Relaxed structures from a DFT study of these cases:
- a 2-atom Ag cluster on graphene
- a single Ag adatom on graphene
- a 3-atom Ag cluster on graphene
- a 4-atom Ag cluster on graphene
- a 5-atom Ag cluster on graphene
- a 6-atom Ag cluster on graphene

They can include metastable forms and reference structures, such as a clean host or a free molecule. Learned potentials proposed many of the starting structures, and made any amorphous part.

A slab (Ag3C50), relaxed in r2SCAN+rVV10:
53
Lattice="12.2745 0 0 6.1372 10.63 0 0 0 18.5" pbc="T T F"
C 8.591 9.211 1.812
C 2.456 0.003 1.867
C 3.679 0.712 1.94
C 7.359 7.083 1.945
C 7.365 8.503 1.868
C 9.823 8.504 1.868
C 11.049 9.21 1.939
C 4.913 0.003 1.98
C 7.367 0.001 2.04
C 9.82 0 2.043
C 12.273 0.002 1.999
C 1.227 0.712 1.957
C 6.139 0.71 2.031
C 11.041 0.71 2.037
C 1.23 2.131 1.998
C 3.683 2.131 1.994
C 6.139 2.128 2.039
C 11.049 2.128 2.043
C 2.453 2.837 2.001
C 4.908 2.835 2.027
C 12.273 2.835 2.029
C 2.457 4.255 2.018
C 4.911 4.253 2.03
C 7.366 4.251 2.041
C 9.822 4.252 2.043
C 12.277 4.253 2.033
C 3.681 4.96 2.02
C 6.136 4.958 2.027
C 8.591 4.954 2.036
C 11.047 4.96 2.03
C 13.501 4.961 2.024
C 3.682 6.378 2.014
C 6.135 6.377 1.99
C 8.592 6.375 1.997
C 11.052 6.378 2.001
C 13.505 6.379 2.019
C 4.906 7.084 1.993
C 9.822 7.085 1.96
C 12.276 7.085 2.001
C 14.728 7.086 2.021
C 4.908 8.502 1.994
C 12.278 8.503 1.993
C 14.73 8.505 2.031
C 6.133 9.208 1.951
C 13.5 9.212 2.027
C 15.954 9.211 2.03
C 8.591 0.709 2.053
C 8.594 2.127 2.059
C 7.364 2.833 2.052
C 9.819 2.833 2.055
Ag 8.661 7.661 4.549
Ag 7.221 9.918 4.533
Ag 9.887 10.031 4.559

A slab (Ag3C50), relaxed in r2SCAN+rVV10:
53
Lattice="12.2745 0 0 6.1372 10.63 0 0 0 18.5" pbc="T T F"
C 0 0 2.006
C 2.45 0 2.019
C 1.223 0.709 2.009
C 3.671 0.711 2.014
C 6.143 0.705 1.976
C 8.597 0.705 1.977
C 11.047 0.708 2
C 1.228 2.127 2
C 3.678 2.13 1.977
C 6.132 2.129 1.974
C 8.604 2.124 2.011
C 11.052 2.126 2.008
C 2.45 2.836 1.984
C 4.902 2.838 1.959
C 7.368 2.839 2.028
C 9.825 2.835 2.017
C 12.274 2.835 2.006
C 2.455 4.254 1.979
C 4.909 4.256 1.97
C 7.367 4.265 2.022
C 9.823 4.254 2.026
C 12.277 4.253 2.006
C 3.68 4.962 1.975
C 6.134 4.965 1.994
C 8.594 4.964 2.026
C 11.047 4.959 2.02
C 13.501 4.96 1.992
C 3.683 6.38 1.981
C 6.137 6.382 2.002
C 8.593 6.381 2.024
C 11.049 6.378 2.018
C 13.504 6.378 1.99
C 4.907 7.087 1.99
C 7.363 7.086 2.019
C 9.819 7.084 2.024
C 12.274 7.083 2.002
C 14.727 7.085 1.982
C 4.911 8.505 1.993
C 7.365 8.505 2.021
C 9.818 8.5 2.027
C 12.277 8.5 1.996
C 14.732 8.504 1.976
C 6.135 9.212 2.007
C 8.588 9.21 2.028
C 11.044 9.2 2.022
C 13.502 9.209 1.972
C 15.957 9.21 1.98
C 11.044 10.626 2.031
C 13.51 10.627 1.961
C 15.962 10.628 1.984
Ag 5.215 0.427 4.416
Ag 7.058 2.452 4.415
Ag 6.136 1.443 6.653

A slab (Ag3C50), relaxed in r2SCAN+rVV10:
53
Lattice="12.2745 0 0 6.1372 10.63 0 0 0 18.5" pbc="T T F"
C 4.913 2.825 1.942
C 3.676 4.969 1.943
C -0.001 -0.001 2.026
C 7.368 0 1.977
C 9.821 0 1.999
C 1.223 0.705 2.034
C 3.682 0.7 1.991
C 6.137 0.704 1.966
C 8.591 0.706 1.987
C 11.045 0.707 2.02
C 3.689 2.118 1.985
C 6.143 2.122 1.953
C 8.595 2.125 1.996
C 11.047 2.126 2.026
C 13.495 2.122 2.049
C 2.451 2.832 2.041
C 7.368 2.831 1.984
C 9.818 2.833 2.016
C 12.269 2.834 2.034
C 7.375 4.249 2.02
C 4.907 4.251 1.964
C 9.823 4.251 2.023
C 12.274 4.253 2.016
C 14.726 4.263 1.985
C 6.14 4.962 2.025
C 8.596 4.96 2.03
C 11.046 4.96 2.018
C 13.495 4.965 1.992
C 6.14 6.389 2.02
C 8.596 6.38 2.032
C 11.049 6.379 2.01
C 13.501 6.383 1.978
C 15.956 6.385 1.953
C 4.909 7.091 1.984
C 7.366 7.089 2.03
C 9.819 7.086 2.02
C 12.271 7.088 1.991
C 14.726 7.089 1.966
C 7.366 8.507 2.023
C 9.821 8.505 2.01
C 12.276 8.505 1.985
C 14.73 8.507 1.977
C 17.185 8.507 1.996
C 6.136 9.212 2.016
C 8.591 9.212 2.018
C 11.046 9.21 1.991
C 13.5 9.212 1.979
C 15.955 9.213 1.988
C 8.592 10.628 2.016
C 11.05 10.627 1.978
Ag 3.059 3.18 4.397
Ag 5.431 4.549 4.385
Ag 4.26 3.871 6.63

A slab (Ag3C50, net moment 0.3 μB), relaxed in r2SCAN+rVV10:
53
Lattice="12.2745 0 0 6.1372 10.63 0 0 0 18.5" pbc="T T F"
C 3.68 0.708 1.916
C 3.683 2.126 1.871
C 2.457 2.838 1.922
C 4.911 2.833 1.92
C 7.367 -0.001 2.014
C 9.82 0 2.03
C 1.225 0.703 1.982
C 6.142 0.709 1.983
C 8.593 0.709 2.022
C 11.046 0.708 2.027
C 6.141 2.126 1.959
C 8.592 2.126 2.018
C 11.045 2.126 2.031
C 13.5 2.125 1.989
C 7.366 2.835 1.996
C 9.819 2.835 2.03
C 12.27 2.837 2.019
C 4.911 4.255 1.976
C 7.367 4.253 2.008
C 9.819 4.252 2.027
C 12.273 4.254 2.011
C 14.728 4.257 1.954
C 3.68 4.965 1.974
C 6.14 4.963 2.007
C 8.593 4.961 2.023
C 11.046 4.961 2.024
C 13.501 4.963 1.992
C 6.138 6.38 2.02
C 8.592 6.378 2.022
C 11.047 6.378 2.024
C 13.502 6.379 2.012
C 15.957 6.381 2.006
C 4.91 7.088 2.019
C 7.365 7.087 2.021
C 9.819 7.085 2.02
C 12.274 7.086 2.023
C 14.729 7.088 2.015
C 4.909 8.504 2.025
C 7.364 8.503 2.01
C 9.819 8.502 2.003
C 12.276 8.503 2.022
C 14.73 8.504 2.026
C 6.137 9.211 2.016
C 8.591 9.21 1.987
C 11.047 9.208 2.008
C 13.503 9.212 2.023
C 15.957 9.213 2.028
C 6.135 10.628 2.013
C 8.59 10.626 1.95
C 11.049 10.628 1.978
Ag 2.127 2.193 4.599
Ag 4.332 0.731 4.654
Ag 4.493 3.42 4.689

A slab (Ag3C50, net moment 0.6 μB), relaxed in r2SCAN+rVV10:
53
Lattice="12.2745 0 0 6.1372 10.63 0 0 0 18.5" pbc="T T F"
C 4.915 4.252 1.948
C -0.001 -0.001 2.011
C 7.365 0 2
C 9.819 0 2.008
C 1.227 0.706 2.01
C 3.683 0.706 1.986
C 6.137 0.707 1.991
C 8.592 0.709 2.005
C 11.047 0.708 2.014
C 1.224 2.122 2.015
C 3.685 2.121 1.975
C 6.139 2.125 1.977
C 8.593 2.126 2.004
C 11.046 2.126 2.018
C 2.454 2.827 2.01
C 4.912 2.833 1.957
C 7.366 2.834 1.988
C 9.819 2.835 2.013
C 12.273 2.834 2.021
C 7.366 4.251 1.989
C 9.819 4.252 2.014
C 12.271 4.252 2.023
C 14.727 4.253 2.019
C 3.689 4.966 1.97
C 6.14 4.961 1.97
C 8.592 4.961 2.006
C 11.045 4.961 2.02
C 13.495 4.965 2.02
C 6.138 6.379 1.987
C 8.592 6.378 2.009
C 11.046 6.379 2.016
C 13.5 6.382 2.006
C 15.958 6.384 1.974
C 4.911 7.089 1.983
C 7.365 7.087 2.005
C 9.819 7.087 2.013
C 12.273 7.088 2.009
C 14.729 7.089 1.99
C 4.91 8.505 1.998
C 7.365 8.504 2.008
C 9.819 8.504 2.008
C 12.274 8.505 2.003
C 14.729 8.505 1.997
C 6.137 9.213 2.006
C 8.592 9.212 2.008
C 11.047 9.212 2.002
C 13.502 9.213 2.001
C 15.957 9.213 2.001
C 8.592 10.629 2.003
C 11.048 10.629 1.991
Ag 2.997 4.175 4.419
Ag 5.103 2.891 5.361
Ag 4.801 5.549 5.743

A slab (Ag3C50, net moment 0.3 μB), relaxed in r2SCAN+rVV10:
53
Lattice="12.2745 0 0 6.1372 10.63 0 0 0 18.5" pbc="T T F"
C -0.001 -0.001 2.006
C 2.45 -0.001 2.02
C 1.225 0.71 2.01
C 3.673 0.712 2.014
C 6.143 0.706 1.97
C 8.597 0.705 1.977
C 11.048 0.708 2.001
C 3.677 2.13 1.977
C 6.131 2.129 1.969
C 8.601 2.122 2.013
C 11.05 2.125 2.01
C 13.501 2.126 2.001
C 2.451 2.837 1.984
C 4.904 2.839 1.959
C 7.368 2.839 2.023
C 9.825 2.835 2.019
C 12.275 2.835 2.006
C 4.908 4.255 1.973
C 7.366 4.263 2.023
C 9.821 4.253 2.025
C 12.275 4.252 2.005
C 14.728 4.253 1.979
C 3.681 4.962 1.976
C 6.135 4.965 1.998
C 8.595 4.964 2.027
C 11.048 4.96 2.018
C 13.502 4.96 1.991
C 3.683 6.379 1.983
C 6.137 6.381 2.003
C 8.592 6.38 2.025
C 11.047 6.377 2.018
C 13.503 6.377 1.99
C 4.909 7.088 1.99
C 7.365 7.088 2.018
C 9.82 7.085 2.025
C 12.275 7.084 2.003
C 14.729 7.086 1.983
C 4.91 8.504 1.992
C 7.364 8.504 2.019
C 9.817 8.501 2.027
C 12.277 8.499 1.998
C 14.731 8.503 1.977
C 6.137 9.213 2.006
C 8.59 9.212 2.026
C 11.046 9.202 2.023
C 13.504 9.209 1.974
C 15.958 9.211 1.98
C 11.044 10.626 2.025
C 13.507 10.626 1.961
C 15.96 10.628 1.984
Ag 5.216 0.408 4.435
Ag 7.059 2.458 4.434
Ag 6.133 1.439 6.657

A slab (Ag3C50, net moment 0.3 μB), relaxed in r2SCAN+rVV10:
53
Lattice="12.2745 0 0 6.1372 10.63 0 0 0 18.5" pbc="T T F"
C 4.914 2.828 1.949
C 3.679 4.968 1.949
C 9.819 0 1.997
C 12.273 -0.001 2.022
C 1.226 0.706 2.029
C 3.683 0.702 1.994
C 6.139 0.706 1.969
C 8.593 0.707 1.987
C 11.046 0.708 2.016
C 3.687 2.118 1.989
C 6.141 2.122 1.958
C 8.594 2.124 1.995
C 11.046 2.125 2.022
C 13.494 2.122 2.04
C 2.452 2.833 2.035
C 7.369 2.832 1.985
C 9.82 2.834 2.015
C 12.271 2.835 2.029
C 7.373 4.248 2.018
C 4.907 4.25 1.962
C 9.821 4.251 2.022
C 12.272 4.253 2.016
C 14.725 4.26 1.989
C 6.141 4.963 2.022
C 8.596 4.961 2.028
C 11.047 4.961 2.018
C 13.497 4.965 1.994
C 6.138 6.387 2.018
C 8.593 6.379 2.03
C 11.047 6.378 2.01
C 13.5 6.381 1.981
C 15.955 6.383 1.958
C 4.909 7.092 1.985
C 7.367 7.09 2.028
C 9.82 7.087 2.019
C 12.273 7.088 1.992
C 14.728 7.09 1.969
C 7.365 8.506 2.022
C 9.82 8.504 2.01
C 12.275 8.504 1.986
C 14.729 8.506 1.978
C 17.184 8.507 1.995
C 6.137 9.213 2.015
C 8.593 9.212 2.018
C 11.047 9.211 1.992
C 13.501 9.212 1.979
C 15.956 9.214 1.987
C 8.592 10.628 2.015
C 11.049 10.627 1.981
C 13.503 10.629 1.977
Ag 3.041 3.17 4.427
Ag 5.438 4.554 4.408
Ag 4.26 3.872 6.636

A slab (Ag3C50, net moment 0.6 μB), relaxed in PBEsol:
53
Lattice="12.294 0 0 6.147 10.6469 0 0 0 18.5294" pbc="T T F"
C 4.92 0.001 1.977
C 7.377 0 1.988
C 1.228 0.697 2.042
C 3.692 0.707 1.986
C 6.149 0.711 1.981
C 8.605 0.711 1.997
C 11.061 0.709 2.02
C 3.696 2.128 2.005
C 6.15 2.131 1.983
C 8.605 2.13 1.999
C 11.058 2.129 2.034
C 4.921 2.839 1.988
C 7.378 2.841 1.99
C 9.833 2.842 2.015
C 2.461 4.263 2.025
C 4.92 4.259 1.99
C 7.378 4.26 1.992
C 9.834 4.261 2.011
C 12.29 4.264 2.033
C 3.69 4.968 2
C 6.148 4.968 1.989
C 8.606 4.971 1.998
C 11.062 4.973 2.014
C 13.523 4.97 2.02
C 3.689 6.387 1.994
C 6.147 6.388 1.991
C 8.607 6.39 1.994
C 11.065 6.392 1.999
C 13.523 6.388 2.003
C 4.917 7.097 1.991
C 7.375 7.098 1.993
C 9.835 7.1 1.991
C 12.295 7.1 1.997
C 14.754 7.097 1.996
C 4.916 8.515 1.994
C 7.376 8.516 1.997
C 9.837 8.518 1.986
C 12.295 8.519 1.988
C 14.753 8.516 1.992
C 6.145 9.223 2.002
C 8.606 9.224 1.992
C 11.066 9.228 1.983
C 13.525 9.228 1.989
C 15.981 9.226 1.996
C 8.61 10.642 2.002
C 15.981 10.645 2.002
C 18.436 10.641 2.022
C 13.52 2.127 2.082
C 2.467 2.842 2.051
C 12.283 2.845 2.062
Ag 1.48 2.111 4.374
Ag 3.007 0.613 5.936
Ag 13.551 2.354 6.956

A slab (Ag3C50, net moment 0.7 μB), relaxed in rev-vdW-DF2:
53
Lattice="12.3195 0 0 6.1598 10.669 0 0 0 18.5679" pbc="T T F"
C 7.392 -0.001 2
C 9.855 0.001 2.006
C 1.231 0.702 2.022
C 3.698 0.708 2
C 6.161 0.711 2
C 8.623 0.711 2.004
C 11.087 0.71 2.01
C 3.704 2.131 2.023
C 6.161 2.133 2.003
C 8.622 2.134 2.003
C 11.084 2.134 2.014
C 4.931 2.846 2.011
C 7.391 2.845 2.002
C 9.853 2.845 2.006
C 12.311 2.849 2.029
C 4.93 4.269 2.015
C 7.393 4.267 2.003
C 9.855 4.267 2.003
C 12.317 4.271 2.012
C 14.784 4.277 2.031
C 3.698 4.982 2.018
C 6.161 4.979 2.009
C 8.624 4.979 2
C 11.086 4.98 2.002
C 13.55 4.983 2.012
C 3.697 6.404 2.009
C 6.16 6.402 2.006
C 8.624 6.401 1.999
C 11.088 6.402 1.997
C 13.551 6.404 2.004
C 4.928 7.114 2.005
C 7.392 7.112 2.002
C 9.856 7.112 1.994
C 12.319 7.114 1.998
C 14.784 7.113 2.007
C 4.927 8.535 2.003
C 7.391 8.534 2.001
C 9.856 8.534 1.992
C 12.32 8.536 1.996
C 14.785 8.535 2.002
C 6.159 9.245 2.003
C 8.623 9.244 1.994
C 11.088 9.245 1.993
C 13.553 9.246 1.999
C 16.015 9.248 2.004
C 6.158 10.666 2.01
C 8.626 10.664 1.999
C 11.089 10.667 1.995
C 13.546 2.131 2.056
C 2.469 2.849 2.059
Ag 1.854 2.388 4.418
Ag 1.512 0.836 6.546
Ag 2.327 3.428 6.795

A slab (Ag3C50, net moment 0.2 μB), relaxed in PBEsol:
53
Lattice="12.294 0 0 6.147 10.6469 0 0 0 18.5294" pbc="T T F"
C -0.001 0 1.994
C 2.453 -0.001 2.027
C 1.226 0.711 2.002
C 3.677 0.714 2.041
C 6.154 0.707 2.019
C 8.612 0.706 1.992
C 11.066 0.71 1.99
C 3.683 2.133 1.991
C 6.14 2.132 2.018
C 8.617 2.125 2.041
C 11.068 2.129 2.002
C 13.522 2.13 1.99
C 2.455 2.841 1.977
C 4.912 2.843 1.984
C 9.841 2.84 2.027
C 12.295 2.84 1.993
C 4.916 4.262 1.98
C 7.377 4.272 2.047
C 9.837 4.26 2.029
C 12.295 4.258 1.992
C 14.752 4.26 1.966
C 3.687 4.97 1.967
C 6.145 4.974 2.006
C 8.609 4.973 2.034
C 11.065 4.968 2.011
C 13.523 4.968 1.976
C 3.688 6.389 1.968
C 6.146 6.392 1.995
C 8.605 6.39 2.02
C 11.065 6.387 2.011
C 13.524 6.387 1.976
C 4.917 7.099 1.976
C 7.376 7.099 2.011
C 9.836 7.096 2.02
C 12.295 7.094 1.996
C 14.752 7.097 1.968
C 4.918 8.518 1.976
C 7.376 8.518 2.011
C 9.832 8.513 2.033
C 12.296 8.512 2.006
C 14.754 8.516 1.968
C 6.146 9.228 1.993
C 8.604 9.226 2.029
C 11.063 9.214 2.047
C 13.525 9.224 1.981
C 15.983 9.226 1.967
C 13.53 10.643 1.985
C 15.986 10.645 1.977
C 7.381 2.845 2.073
C 11.06 10.641 2.074
Ag 5.235 0.411 4.43
Ag 7.061 2.449 4.43
Ag 6.143 1.435 6.644

A slab (Ag3C50, net moment 0.3 μB), relaxed in rev-vdW-DF2:
53
Lattice="12.3195 0 0 6.1598 10.669 0 0 0 18.5679" pbc="T T F"
C -0.001 -0.001 2.008
C 2.459 -0.001 2.027
C 1.23 0.712 2.012
C 3.687 0.715 2.028
C 6.166 0.709 1.998
C 8.629 0.708 1.986
C 11.089 0.711 2.002
C 3.691 2.137 1.985
C 6.153 2.136 1.997
C 8.633 2.13 2.028
C 11.09 2.133 2.012
C 13.55 2.134 2.002
C 2.461 2.847 1.985
C 4.923 2.848 1.974
C 9.861 2.845 2.026
C 12.32 2.846 2.007
C 4.926 4.27 1.981
C 7.392 4.279 2.039
C 9.857 4.269 2.032
C 12.32 4.267 2.007
C 14.782 4.269 1.981
C 3.695 4.98 1.98
C 6.158 4.983 2.006
C 8.626 4.983 2.034
C 11.088 4.978 2.022
C 13.551 4.979 1.992
C 3.696 6.402 1.984
C 6.159 6.404 2.006
C 8.623 6.403 2.027
C 11.087 6.401 2.022
C 13.552 6.4 1.992
C 4.927 7.114 1.992
C 7.392 7.114 2.022
C 9.856 7.111 2.027
C 12.32 7.11 2.006
C 14.783 7.112 1.984
C 4.928 8.536 1.993
C 7.391 8.536 2.023
C 9.853 8.532 2.034
C 12.321 8.531 2.006
C 14.784 8.534 1.98
C 6.159 9.247 2.008
C 8.622 9.246 2.032
C 11.087 9.235 2.039
C 13.553 9.244 1.982
C 16.016 9.246 1.981
C 13.557 10.666 1.975
C 16.019 10.667 1.986
C 7.395 2.849 2.056
C 11.084 10.665 2.056
Ag 5.236 0.385 4.491
Ag 7.086 2.483 4.49
Ag 6.156 1.439 6.73

A slab (Ag4C50), relaxed in r2SCAN+rVV10:
54
Lattice="12.2745 0 0 6.1372 10.63 0 0 0 18.5" pbc="T T F"
C -0.001 -0.001 2.003
C 2.453 -0.001 1.986
C 9.82 -0.001 1.989
C 1.228 0.709 1.997
C 3.681 0.708 1.975
C 6.138 0.702 1.997
C 8.596 0.709 1.976
C 11.048 0.71 1.999
C 1.226 2.125 1.998
C 3.677 2.124 1.985
C 6.137 2.128 2.018
C 8.596 2.125 1.983
C 11.047 2.126 1.998
C 2.454 2.835 1.994
C 4.904 2.838 2.008
C 7.373 2.839 2.006
C 9.822 2.836 1.992
C 12.276 2.836 2.003
C 4.907 4.254 2.009
C 7.366 4.255 2.007
C 9.819 4.252 2.005
C 12.273 4.252 2.007
C 14.728 4.252 2.005
C 3.682 4.962 2.008
C 6.138 4.962 2.011
C 8.595 4.963 2.006
C 11.048 4.962 2.008
C 13.503 4.961 2.009
C 6.136 6.378 2.012
C 8.591 6.378 2.008
C 11.046 6.378 2.007
C 13.501 6.378 2.007
C 15.955 6.378 2.008
C 4.91 7.087 2.01
C 7.366 7.087 2.01
C 9.821 7.087 2.005
C 12.276 7.088 2.005
C 14.73 7.087 2.005
C 4.909 8.503 2.006
C 7.363 8.503 2.006
C 9.818 8.503 1.996
C 12.274 8.503 1.996
C 14.729 8.503 1.996
C 6.138 9.213 2.006
C 8.592 9.213 1.997
C 11.047 9.211 1.989
C 13.504 9.212 1.989
C 15.958 9.213 1.998
C 11.042 10.626 1.982
C 13.506 10.626 1.982
Ag 6.131 1.712 4.442
Ag 3.756 1.25 5.674
Ag 8.501 1.258 5.68
Ag 6.127 0.887 6.885

A slab (Ag4C50), relaxed in r2SCAN+rVV10:
54
Lattice="12.2745 0 0 6.1372 10.63 0 0 0 18.5" pbc="T T F"
C 0 0.001 2.001
C 2.454 0 2.009
C 4.91 0 2.007
C 7.364 0.001 1.999
C 9.819 0.001 1.993
C 1.227 0.709 2.007
C 3.682 0.708 2.008
C 6.137 0.709 2.002
C 8.592 0.709 2
C 11.047 0.709 2.001
C 1.227 2.126 2.008
C 3.683 2.125 2.001
C 6.138 2.125 1.994
C 8.592 2.126 2.003
C 11.047 2.126 2.008
C 2.455 2.833 2.004
C 4.911 2.833 1.987
C 7.365 2.834 1.995
C 9.819 2.835 2.006
C 12.274 2.834 2.01
C 2.453 4.249 2.004
C 4.913 4.249 1.977
C 7.366 4.252 1.983
C 9.82 4.252 2.005
C 12.274 4.252 2.01
C 3.683 4.953 2.003
C 6.139 4.959 1.969
C 8.593 4.961 1.995
C 11.047 4.961 2.009
C 13.501 4.96 2.007
C 6.142 6.376 1.982
C 8.593 6.378 1.995
C 11.046 6.378 2.007
C 13.498 6.378 2.003
C 15.954 6.377 2.019
C 4.916 7.09 2.002
C 7.367 7.087 1.99
C 9.819 7.087 2.005
C 12.273 7.087 2.005
C 14.722 7.091 2.005
C 7.365 8.504 1.999
C 9.82 8.504 2.008
C 12.274 8.505 2.005
C 14.728 8.508 1.987
C 17.185 8.509 1.992
C 6.139 9.214 1.996
C 8.592 9.213 2.007
C 11.047 9.213 2.01
C 13.501 9.214 1.994
C 15.956 9.215 1.984
Ag 3.997 6.517 4.431
Ag 5.729 4.78 5.609
Ag 15.048 8.484 5.819
Ag 4.471 6.729 6.954

A slab (Ag4C50), relaxed in r2SCAN+rVV10:
54
Lattice="12.2745 0 0 6.1372 10.63 0 0 0 18.5" pbc="T T F"
C 4.91 -0.001 1.999
C 7.365 0 2.007
C 9.819 0 2.006
C 1.227 0.7 2.004
C 3.683 0.707 1.992
C 6.137 0.709 2.003
C 8.592 0.709 2.007
C 11.047 0.708 2.001
C 1.227 2.124 2.016
C 3.687 2.124 1.996
C 6.138 2.126 2.003
C 8.592 2.127 2.006
C 11.044 2.126 2.001
C 2.461 2.838 2
C 4.912 2.835 1.999
C 7.365 2.835 2.007
C 9.818 2.836 2.003
C 12.268 2.839 2
C 4.91 4.252 1.999
C 7.365 4.252 2.01
C 9.819 4.253 2.002
C 12.273 4.256 1.978
C 14.731 4.257 1.976
C 3.683 4.962 1.986
C 6.137 4.96 2.008
C 8.592 4.961 2.008
C 11.046 4.963 1.989
C 13.502 4.963 1.966
C 3.682 6.379 1.994
C 6.137 6.378 2.01
C 8.592 6.378 2.009
C 11.047 6.379 1.995
C 13.502 6.379 1.982
C 4.91 7.086 2.005
C 7.365 7.086 2.012
C 9.82 7.087 2.003
C 12.274 7.087 1.994
C 14.729 7.087 1.994
C 4.909 8.503 2.007
C 7.364 8.503 2.009
C 9.82 8.504 2.002
C 12.275 8.504 2.002
C 14.729 8.504 2.004
C 6.136 9.21 2.004
C 8.592 9.211 1.999
C 11.047 9.212 2.001
C 13.502 9.213 2.004
C 15.957 9.213 2.007
C 6.135 10.626 1.998
C 8.594 10.626 1.99
Ag 1.379 2.29 4.43
Ag 13.636 4.782 5.534
Ag 1.518 0.063 5.941
Ag 1.485 2.541 6.992

A slab (Ag4C50), relaxed in r2SCAN+rVV10:
54
Lattice="12.2745 0 0 6.1372 10.63 0 0 0 18.5" pbc="T T F"
C 4.914 -0.001 1.988
C 7.366 0 1.999
C 9.819 0 2.006
C 1.221 0.712 2.019
C 3.69 0.712 2.002
C 6.139 0.709 1.994
C 8.592 0.709 2.006
C 11.045 0.709 2.006
C 3.684 2.13 1.994
C 6.138 2.126 2
C 8.592 2.126 2.009
C 11.047 2.126 2.011
C 13.501 2.131 1.997
C 2.454 2.837 1.99
C 4.911 2.836 1.995
C 7.365 2.835 2.005
C 9.82 2.835 2.012
C 12.274 2.836 2.002
C 2.455 4.253 1.993
C 4.91 4.253 1.996
C 7.365 4.252 2.004
C 9.82 4.252 2.007
C 12.274 4.253 2.001
C 3.683 4.961 1.995
C 6.137 4.96 1.999
C 8.592 4.96 2.005
C 11.047 4.961 2.003
C 13.502 4.961 1.999
C 3.682 6.378 1.998
C 6.137 6.377 1.997
C 8.592 6.377 1.999
C 11.047 6.377 1.998
C 13.502 6.378 2
C 4.91 7.086 1.998
C 7.364 7.085 1.996
C 9.82 7.085 1.993
C 12.274 7.086 1.998
C 14.729 7.087 2
C 4.909 8.504 1.999
C 7.363 8.501 1.997
C 9.822 8.501 1.986
C 12.275 8.504 1.994
C 14.729 8.504 2.002
C 6.135 9.212 1.998
C 8.592 9.204 2.001
C 11.048 9.212 1.984
C 13.502 9.213 1.999
C 15.956 9.213 2.003
C 8.593 10.629 2.022
C 18.407 10.629 2.004
Ag 2.388 0.114 4.435
Ag 10.585 9.347 5.55
Ag 12.895 1.486 5.941
Ag 2.656 0.079 6.999

A slab (Ag4C50), relaxed in r2SCAN+rVV10:
54
Lattice="12.2745 0 0 6.1372 10.63 0 0 0 18.5" pbc="T T F"
C 0.003 0.001 1.981
C 2.456 0 1.997
C 4.91 0 2.002
C 7.363 0 1.991
C 9.819 0.008 2.005
C 1.229 0.709 1.99
C 3.683 0.709 2.002
C 6.137 0.709 2
C 8.589 0.712 1.999
C 11.05 0.712 1.995
C 1.228 2.127 1.996
C 3.683 2.126 2.002
C 6.137 2.126 2.005
C 8.591 2.128 2.005
C 11.048 2.128 2.001
C 2.455 2.835 2
C 4.91 2.834 2.004
C 7.364 2.835 2.006
C 9.82 2.835 2.008
C 12.275 2.835 1.999
C 2.455 4.252 1.998
C 4.91 4.252 2.001
C 7.365 4.252 2.009
C 9.819 4.252 2.012
C 12.274 4.252 2.003
C 3.682 4.96 1.996
C 6.138 4.96 2.003
C 8.592 4.961 2.013
C 11.047 4.961 2.01
C 13.502 4.96 1.999
C 3.683 6.377 1.989
C 6.138 6.377 1.998
C 8.592 6.378 2.012
C 11.047 6.378 2.01
C 13.5 6.377 1.996
C 4.912 7.082 1.991
C 7.365 7.087 2.004
C 9.819 7.087 2.01
C 12.274 7.086 2.002
C 14.727 7.083 1.989
C 4.917 8.501 2.002
C 7.367 8.504 1.99
C 9.819 8.504 2.004
C 12.273 8.504 1.995
C 14.722 8.5 1.998
C 6.143 9.214 1.981
C 8.593 9.213 1.997
C 11.046 9.213 2.001
C 13.498 9.213 1.988
C 15.956 9.213 2.015
Ag 16.08 9.189 4.428
Ag 6.144 8.764 5.733
Ag 13.751 9.573 5.756
Ag 16.091 9.162 7.004

A slab (Ag4C50), relaxed in r2SCAN+rVV10:
54
Lattice="12.2745 0 0 6.1372 10.63 0 0 0 18.5" pbc="T T F"
C -0.001 0 1.934
C 11.046 0.709 1.932
C 6.138 9.213 1.95
C 2.456 -0.001 1.977
C 4.91 0 2.011
C 7.365 0 2.003
C 9.819 0.001 1.956
C 1.227 0.708 1.966
C 3.682 0.708 2.004
C 6.137 0.709 2.013
C 8.592 0.709 1.981
C 1.227 2.126 1.995
C 3.683 2.126 2.02
C 6.138 2.126 2.017
C 8.592 2.126 1.989
C 11.047 2.126 1.956
C 2.456 2.835 2.02
C 4.91 2.835 2.026
C 7.365 2.834 2.008
C 9.82 2.834 1.981
C 12.273 2.835 1.985
C 2.455 4.253 2.029
C 4.91 4.252 2.03
C 7.365 4.252 2.014
C 9.819 4.252 2.001
C 12.274 4.252 2.008
C 3.683 4.961 2.033
C 6.138 4.961 2.022
C 8.592 4.961 2.01
C 11.047 4.96 2.009
C 13.501 4.961 2.025
C 3.682 6.378 2.026
C 6.138 6.378 2.011
C 8.592 6.378 2.007
C 11.047 6.378 2.016
C 13.501 6.378 2.027
C 4.91 7.086 2.011
C 7.365 7.087 1.993
C 9.819 7.087 2.008
C 12.274 7.087 2.021
C 14.729 7.087 2.024
C 4.91 8.504 1.984
C 7.365 8.504 1.965
C 9.82 8.504 1.997
C 12.274 8.504 2.017
C 14.729 8.504 2.009
C 8.592 9.212 1.974
C 11.047 9.213 2.01
C 13.502 9.213 2.011
C 15.956 9.214 1.984
Ag 0.691 0.911 5.104
Ag 10.298 1.318 5.238
Ag 7.93 9.078 5.219
Ag 17.535 9.483 5.151
